Relaxed point defects in HfTi2N3 (I4/mmm)

Each is one defect in a periodic cell, named by the atoms that it adds and removes. Nearby atoms may have rearranged, and its site needn't be the most stable one. Unless it was free, the lattice is the bulk crystal's, which may come from another functional.

One interstitial H atom (HHf9N27Ti18), relaxed in r2SCAN with the lattice free:
55
Lattice="-9.2431 0 0 0 -9.2664 0 4.6216 4.6332 6.5465" pbc="T T T"
N -1.54 -7.721 0.003
N -1.54 -1.546 0.003
N -7.762 -4.633 0.091
N -4.561 -4.633 0.091
N -6.161 -6.184 2.178
N -3.081 -6.178 2.189
N 0.001 -6.178 2.189
N -6.161 -3.082 2.178
N -3.081 -3.089 2.189
N 0.001 -3.089 2.189
N -6.161 0 2.188
N -3.077 0 2.197
N -0.002 0 2.197
Ti -4.633 -4.633 2.277
Ti -1.54 -4.633 2.28
Ti 1.553 -4.633 2.277
Ti -4.62 -1.542 2.286
Ti -1.54 -1.546 2.277
Ti 1.54 -1.542 2.286
Ti -4.62 1.542 2.286
Ti -1.54 1.545 2.277
Ti 1.54 1.542 2.286
Ti -3.099 -6.157 4.247
Ti 0.019 -6.157 4.247
Ti -3.099 -3.109 4.247
Ti 0.019 -3.109 4.247
Ti -6.161 0 4.246
Ti -6.161 -6.143 4.261
N -4.615 -4.633 4.347
N -1.54 -4.633 4.343
N 1.535 -4.633 4.347
Ti -6.161 -3.124 4.261
N -1.54 -1.717 4.279
N -4.617 -1.536 4.343
N 1.537 -1.536 4.343
Ti -3.031 0 4.276
Ti -0.048 0 4.276
N -4.617 1.535 4.343
N 1.537 1.535 4.343
N -1.54 1.717 4.279
H -1.54 0 5.271
Hf -4.622 -4.633 6.54
Hf -1.54 -4.633 6.541
Hf 1.542 -4.633 6.54
N -3.077 -3.086 6.543
N -0.003 -3.086 6.543
Hf -4.621 -1.547 6.537
Hf -1.54 -1.526 6.515
Hf 1.541 -1.547 6.537
N 3.082 0 6.536
Hf -4.621 1.547 6.537
Hf -1.54 1.525 6.515
Hf 1.541 1.547 6.537
N -3.077 3.086 6.543
N -0.003 3.086 6.543
